Relaxed structures: I41/amd TaBO4(110) on R-3c Al2O3(01-12)

2 cells of TaBO4(110) on 2 of Al2O3(01-12), with [1-1-1] along [01-1-1]; the film is strained by +4.3% and −3.2% in the plane and −0.4% along its normal. The learned potential PET-MAD placed the film on the substrate, for up to three pairs of terminations. DFT then relaxed up to 6 Å on each side of the interface, with the rest of the substrate held and the rest of the film rigid, and the same atoms of each slab alone.

The interface (40 Al, 16 B, 124 O and 16 Ta atoms), relaxed in r2SCAN+rVV10:
196
Lattice="0 5.1145 0 -9.4981 0 0 0 0 48" pbc="T T F"
O -6.357 1.017 6.716
O -1.608 1.017 6.716
O -5.515 3.575 6.718
O -0.766 3.575 6.718
Al -4.884 0.123 7.125
Al -0.135 0.123 7.125
Al -6.988 2.68 7.125
Al -2.239 2.68 7.125
O -8.568 1.597 7.631
O -3.819 1.597 7.631
O -8.053 4.154 7.631
O -3.304 4.154 7.631
Al -7.141 0.474 8.406
Al -2.392 0.474 8.406
Al -9.48 3.032 8.407
Al -4.731 3.032 8.407
O -6.388 2.291 8.856
O -1.639 2.291 8.856
O -5.484 4.849 8.856
O -0.735 4.849 8.856
O -7.86 0.562 10.132
O -3.111 0.562 10.132
O -8.762 3.118 10.133
O -4.013 3.118 10.133
Al -7.122 2.348 10.518
Al -2.373 2.348 10.518
Al -4.75 4.905 10.519
Al -0.001 4.905 10.519
O -5.669 1.233 11.226
O -0.92 1.233 11.226
O -6.203 3.791 11.226
O -1.454 3.791 11.226
Al -7.124 0.119 11.934
Al -2.375 0.119 11.934
Al -4.749 2.676 11.934
Al 0 2.676 11.934
O -7.851 1.909 12.289
O -3.102 1.909 12.289
O -8.771 4.466 12.289
O -4.022 4.466 12.289
O -6.396 0.206 13.635
O -1.647 0.206 13.635
O -5.476 2.763 13.635
O -0.727 2.763 13.635
Al -7.124 1.996 13.99
Al -2.375 1.996 13.99
Al -4.749 4.553 13.99
Al 0 4.553 13.99
O -8.578 0.881 14.698
O -3.829 0.881 14.698
O -8.044 3.438 14.698
O -3.295 3.438 14.698
Al -4.749 2.323 15.406
Al 0 2.323 15.406
Al -7.124 4.881 15.406
Al -2.375 4.881 15.406
O -6.396 1.556 15.761
O -1.647 1.556 15.761
O -5.476 4.114 15.761
O -0.727 4.114 15.761
O -8.771 2.411 17.107
O -4.022 2.411 17.107
O -7.851 4.968 17.107
O -3.102 4.968 17.107
Al -7.124 1.643 17.462
Al -2.375 1.643 17.462
Al -4.749 4.201 17.462
Al 0 4.201 17.462
O -5.672 0.533 18.169
O -0.917 0.523 18.161
O -6.208 3.092 18.171
O -1.445 3.075 18.152
Al -4.758 1.974 18.898
Al -0.006 1.965 18.873
Al -7.114 4.546 18.889
Al -2.374 4.508 18.857
O -3.095 1.196 19.241
O -4.034 3.763 19.245
O -7.874 1.212 19.265
O -8.736 3.749 19.251
O -1.58 4.489 20.488
O -5.518 2.042 20.568
O -0.706 2.043 20.586
O -6.446 4.671 20.597
Al -9.402 3.824 20.944
Al -4.809 3.908 20.95
Al -7.15 1.298 20.986
Al -2.403 1.279 20.953
O -3.835 0.187 21.649
O -3.289 2.727 21.66
O -8.54 0.148 21.791
O -8.103 2.708 21.844
Al -2.306 4.156 22.155
Al -0.158 1.534 22.33
Al -4.77 1.764 22.37
O -1.634 0.636 22.506
Al -7.032 4.211 22.528
O -5.457 3.447 22.577
O -6.296 0.872 22.936
O -0.935 3.157 22.943
O -4.431 1.729 24.145
O -7.113 4.248 24.354
O -0.011 4.838 24.446
O -2.063 1.715 24.641
Ta -5.869 0.664 25.083
B -3.355 1.91 25.113
B -8.309 4.567 25.109
Ta -1.09 3.295 25.175
O -3.175 3.334 25.644
O -7.804 0.619 25.846
O -8.662 3.369 25.901
O -3.926 0.948 26.072
O -6.258 2.146 26.373
O -5.453 4.397 26.442
O -1.545 4.697 26.543
O -0.671 1.882 26.621
B -5.834 3.243 27.24
Ta -8.214 1.976 27.278
Ta -3.477 4.551 27.264
B -1.095 0.71 27.351
O -4.591 3.009 28.003
O -7.057 3.462 28.045
O -9.325 0.443 28.076
O -2.319 0.904 28.142
O -4.595 0.457 28.688
O -7.062 0.911 28.65
O -9.32 3.021 28.706
O -2.329 3.461 28.661
B -5.834 0.697 29.435
B -1.085 3.254 29.435
Ta -3.46 1.975 29.488
Ta -8.209 4.532 29.488
O -5.422 1.832 30.242
O -0.673 4.389 30.242
O -1.501 2.126 30.25
O -6.25 4.684 30.25
O -3.046 0.552 30.877
O -8.625 0.848 30.869
O -7.795 3.109 30.877
O -3.876 3.405 30.869
Ta -1.084 0.698 31.631
Ta -5.833 3.255 31.631
B -8.208 1.975 31.684
B -3.459 4.532 31.684
O -6.968 1.771 32.458
O -9.445 2.173 32.465
O -2.219 4.328 32.458
O -4.696 4.731 32.465
O -2.218 1.77 33.03
O -4.697 2.173 33.024
O -6.968 4.328 33.03
O -9.446 4.73 33.024
B -3.459 1.975 33.803
B -8.208 4.533 33.803
Ta -5.834 0.696 33.856
Ta -1.085 3.253 33.856
O -7.797 0.553 34.61
O -3.875 0.848 34.618
O -3.047 3.111 34.61
O -8.624 3.405 34.618
O -0.671 1.831 35.244
O -6.251 2.127 35.237
O -5.42 4.388 35.244
O -1.502 4.684 35.237
Ta -8.207 1.977 35.999
Ta -3.458 4.534 35.999
B -1.084 0.696 36.052
B -5.833 3.253 36.052
O -9.342 0.48 36.818
O -2.323 0.908 36.823
O -4.593 3.037 36.818
O -7.072 3.466 36.823
O -4.592 0.48 37.394
O -7.071 0.909 37.388
O -9.341 3.038 37.394
O -2.321 3.467 37.388
B -5.832 0.697 38.138
B -1.083 3.255 38.138
Ta -3.459 1.978 38.231
Ta -8.208 4.535 38.231
O -5.441 1.845 38.951
O -1.481 2.113 38.956
O -0.692 4.402 38.951
O -6.23 4.67 38.956
O -3.169 0.628 39.685
O -8.501 0.776 39.674
O -7.918 3.185 39.685
O -3.752 3.334 39.674
Ta -1.083 0.698 40.268
Ta -5.832 3.255 40.268
B -8.208 1.977 40.559
B -3.459 4.535 40.559
O -9.496 1.907 41.289
O -6.918 2.038 41.283
O -4.747 4.464 41.289
O -2.168 4.595 41.283

The strained slab of I41/amd TaBO4(110) alone (16 B, 64 O and 16 Ta atoms), relaxed in r2SCAN+rVV10:
96
Lattice="0 5.1145 0 -9.4981 0 0 0 0 30.24" pbc="T T F"
O -4.752 1.916 6.581
O -2.164 2.027 6.585
O -0.002 4.474 6.581
O -6.913 4.584 6.584
B -3.459 1.974 7.302
B -8.208 4.531 7.302
Ta -5.834 0.696 7.596
Ta -1.085 3.253 7.596
O -7.907 0.625 8.178
O -3.762 0.773 8.185
O -3.158 3.182 8.178
O -8.511 3.33 8.185
O -0.682 1.84 8.913
O -6.238 2.112 8.909
O -5.431 4.397 8.913
O -1.489 4.67 8.909
Ta -8.208 1.974 9.632
Ta -3.459 4.532 9.632
B -1.084 0.696 9.726
B -5.833 3.253 9.726
O -9.34 0.474 10.468
O -2.324 0.913 10.474
O -4.591 3.031 10.469
O -7.073 3.471 10.474
O -4.59 0.476 11.044
O -7.074 0.91 11.039
O -9.339 3.034 11.044
O -2.325 3.468 11.039
B -5.833 0.696 11.812
B -1.084 3.253 11.812
Ta -3.459 1.974 11.865
Ta -8.208 4.532 11.865
O -5.421 1.831 12.619
O -1.5 2.126 12.627
O -0.672 4.389 12.619
O -6.249 4.683 12.627
O -8.624 0.848 13.246
O -3.875 3.405 13.246
O -3.045 0.552 13.254
O -7.793 3.109 13.254
Ta -1.083 0.698 14.008
Ta -5.832 3.255 14.008
B -8.207 1.974 14.062
B -3.458 4.532 14.062
O -6.967 1.77 14.835
O -9.444 2.173 14.842
O -2.218 4.327 14.835
O -4.695 4.73 14.842
O -2.217 1.77 15.407
O -4.696 2.172 15.401
O -6.966 4.327 15.407
O -9.445 4.73 15.401
Ta -5.833 0.696 16.233
B -3.458 1.975 16.18
Ta -1.084 3.253 16.233
B -8.207 4.532 16.18
O -7.795 0.553 16.987
O -3.874 0.847 16.995
O -3.046 3.11 16.987
O -8.623 3.405 16.995
O -0.67 1.83 17.621
O -6.25 2.126 17.614
O -5.419 4.388 17.621
O -1.501 4.683 17.614
B -1.083 0.696 18.429
Ta -8.206 1.976 18.376
B -5.832 3.253 18.429
Ta -3.457 4.534 18.376
O -9.341 0.479 19.195
O -2.322 0.908 19.201
O -4.591 3.037 19.195
O -7.071 3.465 19.201
O -4.591 0.48 19.771
O -7.069 0.909 19.765
O -9.34 3.037 19.771
O -2.321 3.466 19.765
B -5.832 0.697 20.515
B -1.082 3.254 20.515
Ta -3.458 1.977 20.608
Ta -8.207 4.534 20.608
O -5.44 1.845 21.329
O -1.48 2.112 21.333
O -0.691 4.402 21.329
O -6.229 4.669 21.333
O -3.168 0.628 22.062
O -8.5 0.776 22.051
O -7.917 3.185 22.062
O -3.751 3.333 22.051
Ta -1.082 0.698 22.645
Ta -5.831 3.255 22.645
B -8.207 1.977 22.936
B -3.458 4.534 22.936
O -9.495 1.907 23.666
O -6.917 2.037 23.661
O -4.746 4.464 23.666
O -2.167 4.595 23.661
